Relaxed structures: Rh(111) on AlF3(01−12) (rhombohedral trifluoride structure)

The metal film is strained to fit the substrate, and the learned potential PET-MAD placed it. DFT then relaxed the substrate's upper half and the film's two nearest planes, with the rest of the film rigid.

The substrate's slab alone (24 Al and 72 F atoms), relaxed in r2SCAN+rVV10:
96
Lattice="4.8015 0 0 0 20.0088 0 0 0 29.9934" pbc="T T F"
F 2.884 2.199 5.5
F 2.884 7.201 5.5
F 2.884 12.204 5.5
F 2.884 17.206 5.5
F 1.29 0.629 6.813
F 1.29 5.631 6.813
F 1.29 10.633 6.813
F 1.29 15.635 6.813
F 0.893 3.173 6.856
F 0.893 8.175 6.856
F 0.893 13.177 6.856
F 0.893 18.179 6.856
Al 2.368 2.1 7.082
Al 2.368 7.102 7.082
Al 2.368 12.104 7.082
Al 2.368 17.106 7.082
Al 0.002 4.584 7.382
Al 0.002 9.586 7.382
Al 0.002 14.588 7.382
Al 0.002 19.59 7.382
F 3.769 0.99 7.54
F 3.769 5.992 7.54
F 3.769 10.994 7.54
F 3.769 15.997 7.54
F 3.357 3.596 7.564
F 3.357 8.598 7.564
F 3.357 13.6 7.564
F 3.357 18.602 7.564
F 1.941 2.004 8.924
F 1.941 7.006 8.924
F 1.941 12.009 8.924
F 1.941 17.011 8.924
F 0.547 4.514 9.027
F 0.547 9.516 9.027
F 0.547 14.518 9.027
F 0.547 19.52 9.027
F 3.358 0.427 10.357
F 3.844 2.929 10.357
F 3.358 5.43 10.357
F 3.844 7.931 10.357
F 3.358 10.432 10.357
F 3.844 12.933 10.357
F 3.358 15.434 10.357
F 3.844 17.935 10.357
Al 2.401 1.911 10.707
Al 0 4.412 10.707
Al 2.401 6.913 10.707
Al 0 9.414 10.707
Al 2.401 11.915 10.707
Al 0 14.417 10.707
Al 2.401 16.918 10.707
Al 0 19.419 10.707
F 0.966 0.895 11.068
F 1.444 3.383 11.068
F 0.966 5.898 11.068
F 1.444 8.385 11.068
F 0.966 10.9 11.068
F 1.444 13.387 11.068
F 0.966 15.902 11.068
F 1.444 18.39 11.068
F 2.958 1.808 12.387
F 2.958 6.811 12.387
F 2.958 11.813 12.387
F 2.958 16.815 12.387
F 4.345 4.318 12.489
F 4.345 9.321 12.489
F 4.345 14.323 12.489
F 4.345 19.325 12.489
F 0.964 2.727 13.85
F 0.964 7.729 13.85
F 0.964 12.731 13.85
F 0.964 17.733 13.85
F 1.375 0.33 13.872
F 1.375 5.332 13.872
F 1.375 10.334 13.872
F 1.375 15.336 13.872
Al 2.411 1.738 14.03
Al 2.411 6.74 14.03
Al 2.411 11.742 14.03
Al 2.411 16.744 14.03
Al 4.777 4.222 14.332
Al 4.777 9.225 14.332
Al 4.777 14.227 14.332
Al 4.777 19.229 14.332
F 3.696 0.689 14.601
F 3.303 3.148 14.559
F 3.696 5.692 14.601
F 3.303 8.15 14.559
F 3.696 10.694 14.601
F 3.303 13.152 14.559
F 3.696 15.696 14.601
F 3.303 18.154 14.559
F 0.492 4.124 15.913
F 0.492 9.127 15.913
F 0.492 14.129 15.913
F 0.492 19.131 15.913

The strained film alone (56 Rh atoms), relaxed in r2SCAN+rVV10:
56
Lattice="4.8015 0 0 0 20.0088 0 0 0 29.9934" pbc="T T F"
Rh 2.378 0.087 18.364
Rh 4.778 1.516 18.364
Rh 2.378 2.945 18.364
Rh 4.778 4.375 18.364
Rh 2.378 5.804 18.364
Rh 4.778 7.233 18.364
Rh 2.378 8.662 18.364
Rh 4.778 10.091 18.364
Rh 2.378 11.521 18.364
Rh 4.778 12.95 18.364
Rh 2.378 14.379 18.364
Rh 4.778 15.808 18.364
Rh 2.378 17.237 18.364
Rh 4.778 18.667 18.364
Rh 3.998 0.087 20.449
Rh 1.597 1.516 20.449
Rh 3.998 2.945 20.449
Rh 1.597 4.374 20.449
Rh 3.998 5.803 20.449
Rh 1.597 7.233 20.449
Rh 3.998 8.662 20.449
Rh 1.597 10.091 20.449
Rh 3.998 11.52 20.449
Rh 1.597 12.949 20.449
Rh 3.998 14.379 20.449
Rh 1.597 15.808 20.449
Rh 3.998 17.237 20.449
Rh 1.597 18.666 20.449
Rh 0.819 0.087 22.521
Rh 3.22 1.516 22.521
Rh 0.819 2.945 22.521
Rh 3.22 4.374 22.521
Rh 0.819 5.803 22.521
Rh 3.22 7.233 22.521
Rh 0.819 8.662 22.521
Rh 3.22 10.091 22.521
Rh 0.819 11.52 22.521
Rh 3.22 12.95 22.521
Rh 0.819 14.379 22.521
Rh 3.22 15.808 22.521
Rh 0.819 17.237 22.521
Rh 3.22 18.666 22.521
Rh 2.42 0.087 24.708
Rh 0.019 1.516 24.708
Rh 2.42 2.945 24.708
Rh 0.019 4.374 24.708
Rh 2.42 5.803 24.708
Rh 0.019 7.233 24.708
Rh 2.42 8.662 24.708
Rh 0.019 10.091 24.708
Rh 2.42 11.52 24.708
Rh 0.019 12.95 24.708
Rh 2.42 14.379 24.708
Rh 0.019 15.808 24.708
Rh 2.42 17.237 24.708
Rh 0.019 18.666 24.708
